Relaxed structures from a DFT study of the recoil ejection of SiF from the surface of initially bare Si(100), with buckled dimers (p(2×2)), then modified (added F: 3.4 per nm²)

They can include metastable forms, forms that only their symmetry keeps from distorting, and reference structures, such as a clean host or a free molecule. Many lattices were held, and may come from another functional. Learned potentials proposed many of the starting structures, and made any amorphous part.

A slab (4 F, 16 H and 56 Si atoms), relaxed in PBEsol with the first 32 atoms held:
76
Lattice="10.8715 0 0 0 10.8715 0 0 0 24.4" pbc="T T F"
H 0.814 0.797 2.007
H 6.227 0.815 2
H 1.92 1.904 2.007
H 7.338 1.927 2
H 3.515 3.532 2.007
H 8.969 3.509 2
H 4.622 4.638 2.007
H 10.08 4.62 2
H 6.25 6.233 2.007
H 0.791 6.251 2
H 7.356 7.339 2.007
H 1.903 7.362 2
H 3.533 8.945 2
H 8.951 8.968 2.007
H 4.644 10.056 2
H 10.057 10.074 2.007
Si 0 0 2.928
Si 5.436 0 2.928
Si 2.718 2.718 2.928
Si 8.154 2.718 2.928
Si 0 5.436 2.928
Si 5.436 5.436 2.928
Si 2.718 8.154 2.928
Si 8.154 8.154 2.928
Si 4.077 1.359 4.287
Si 9.513 1.359 4.287
Si 1.359 4.077 4.287
Si 6.795 4.077 4.287
Si 4.077 6.795 4.287
Si 9.513 6.795 4.287
Si 1.359 9.513 4.287
Si 6.795 9.513 4.287
Si 2.687 0.04 5.641
Si 0.008 2.71 5.647
Si 5.415 2.735 5.644
Si 2.758 5.402 5.646
Si 8.113 5.469 5.645
Si 5.457 8.137 5.644
Si 10.864 8.161 5.647
Si 8.184 10.832 5.641
Si 6.792 1.336 6.908
Si 9.486 4.086 6.93
Si 1.385 6.785 6.93
Si 4.079 9.535 6.907
Si 1.352 1.382 7.077
Si 4.095 4.073 7.093
Si 6.777 6.798 7.092
Si 9.52 9.49 7.077
Si 8.112 2.718 8.24
Si 2.76 8.153 8.24
Si 5.435 0 8.256
Si 0 5.435 8.257
Si 0 0 8.445
Si 2.702 2.739 8.483
Si 5.436 5.436 8.509
Si 8.17 8.131 8.482
Si 4.127 1.31 9.726
Si 9.436 1.396 9.707
Si 1.437 9.476 9.707
Si 6.745 9.561 9.725
Si 6.917 4.055 9.758
Si 1.388 4.242 9.781
Si 9.484 6.629 9.781
Si 3.955 6.816 9.758
Si 10.158 3.492 10.448
Si 0.714 7.379 10.448
Si 7.621 0.521 10.925
Si 5.932 2.252 10.915
Si 4.941 8.619 10.914
Si 3.251 10.349 10.925
Si 8.551 4.994 11.227
Si 2.321 5.878 11.226
F 8.049 0.136 12.444
F 5.532 2.613 12.448
F 5.341 8.257 12.448
F 2.824 10.733 12.446

A slab (4 F, 16 H and 56 Si atoms), relaxed in RPBE with the first 32 atoms held:
76
Lattice="10.8715 0 0 0 10.8715 0 0 0 24.4" pbc="T T F"
H 0.814 0.797 2.007
H 6.227 0.815 2
H 1.92 1.904 2.007
H 7.338 1.927 2
H 3.515 3.532 2.007
H 8.969 3.509 2
H 4.622 4.638 2.007
H 10.08 4.62 2
H 6.25 6.233 2.007
H 0.791 6.251 2
H 7.356 7.339 2.007
H 1.903 7.362 2
H 3.533 8.945 2
H 8.951 8.968 2.007
H 4.644 10.056 2
H 10.057 10.074 2.007
Si 0 0 2.928
Si 5.436 0 2.928
Si 2.718 2.718 2.928
Si 8.154 2.718 2.928
Si 0 5.436 2.928
Si 5.436 5.436 2.928
Si 2.718 8.154 2.928
Si 8.154 8.154 2.928
Si 4.077 1.359 4.287
Si 9.513 1.359 4.287
Si 1.359 4.077 4.287
Si 6.795 4.077 4.287
Si 4.077 6.795 4.287
Si 9.513 6.795 4.287
Si 1.359 9.513 4.287
Si 6.795 9.513 4.287
Si 2.693 0.034 5.669
Si 0.007 2.711 5.673
Si 5.415 2.735 5.669
Si 2.755 5.404 5.672
Si 8.117 5.467 5.672
Si 5.457 8.137 5.669
Si 10.864 8.161 5.673
Si 8.179 10.837 5.668
Si 6.791 1.342 6.963
Si 9.49 4.087 6.981
Si 1.382 6.784 6.981
Si 4.081 9.529 6.963
Si 1.356 1.381 7.123
Si 4.095 4.076 7.14
Si 6.777 6.796 7.14
Si 9.516 9.491 7.123
Si 5.436 0 8.33
Si 8.109 2.728 8.315
Si 0 5.435 8.339
Si 2.763 8.142 8.316
Si 0 0 8.512
Si 2.704 2.74 8.554
Si 5.436 5.436 8.583
Si 8.167 8.132 8.554
Si 4.128 1.306 9.82
Si 9.444 1.41 9.793
Si 1.427 9.461 9.793
Si 6.744 9.565 9.82
Si 6.923 4.062 9.862
Si 1.388 4.238 9.886
Si 9.484 6.633 9.886
Si 3.949 6.809 9.862
Si 10.159 3.5 10.587
Si 0.713 7.371 10.587
Si 7.639 0.52 11.039
Si 5.931 2.258 11.03
Si 4.941 8.613 11.03
Si 3.232 10.351 11.039
Si 8.537 5.018 11.382
Si 2.335 5.853 11.382
F 8.092 0.108 12.562
F 5.504 2.649 12.567
F 5.369 8.222 12.567
F 2.779 10.764 12.561
